Crystal record: ZnCd4SeS4 (P1)

ZnCd4SeS4 was built from MgCd4Se5 (I-4; itself a constructed crystal) by replacing Mg by Zn, then replacing 80% of the Se by S in an ordered pattern.

How was it computed?
Structure relaxed by HSE06 in the program VASP. Relaxed separately: r2SCAN (VASP) and the machine-learned potential PET-MAD-S 1.6.

Computing times, on virtual CPUs of a shared Intel Xeon server
Method | k-points | One run
HSE06 (VASP) | 2×2×2 | 4.4 min on 4 CPUs
r2SCAN (VASP) | 5×5×5 | 3.7 min on 16 CPUs
PET-MAD-S 1.6 | n/a | under 1 s on 1 CPU
One run is the wall time to compute the 10-atom cell from scratch, at fixed geometry with those k-points, plus any analysis of its bands, orbitals and charges, which differs between methods. Semilocal runs correct the energies, forces and stresses of HSE06 (VASP) for a coarse k-mesh, and a single run's time leaves them out.

The formation energy's elemental references include the S8 molecule. Optical values are for the mean permittivity over polarisations, from direct transitions, broadened by 0.1 eV or more, and lack excitons, local fields and phonons. They have a k-mesh of their own (8×8×8), which can leave them a few per cent off. For HSE06 they come from its own bands, often on a coarser mesh. The onset of absorption is not the band gap. In tests on known crystals, it was typically 23% too low in PBEsol and 8% too low in r2SCAN, but 9% too high with the hybrid HSE06. The HSE06 k-mesh is coarse, which can put its gap about 0.1 eV off.

Where are the atoms?
The crystal is triclinic (P1). Its primitive cell in POSCAR format:
ZnCd4SeS4
1.0
-4.6085 4.6092 2.9155
4.6062 -4.6202 2.9293
4.6245 4.6362 -2.9329
Zn S Se Cd
1 4 1 4
Direct
0.0034 0.0064 0.9904
0.752 0.2497 0.5025
0.327 0.042 0.9009
0.5758 0.676 0.7178
0.1384 0.4234 0.0938
0.9579 0.8599 0.2833
0.5898 0.7907 0.3992
0.7893 0.384 0.1942
0.4129 0.2165 0.6119
0.2034 0.6014 0.806

What does the calculation predict?
Band gap (eV): HSE06 gives 2.14, r2SCAN gives 1.55
Formation energy (eV/atom): HSE06 gives −0.776, r2SCAN gives −0.814, PET-MAD-S 1.6 gives −0.846
Volume per atom (Å³): HSE06 gives 24.94, r2SCAN gives 24.78, PET-MAD-S 1.6 gives 24.70
Onset of strong absorption (10 per μm), in eV: HSE06 gives 3.78, r2SCAN gives 3.17

In HSE06 the gap is direct; the valence edge is mainly S p and Se p; the conduction edge is mainly Cd s and S s. PBEsol in the program VASP disagrees on the band gap, giving 1.01 eV.

What is known of its stability?
At 0 K, PET-MAD-S 1.6 finds no imaginary vibration in a supercell of 80 atoms.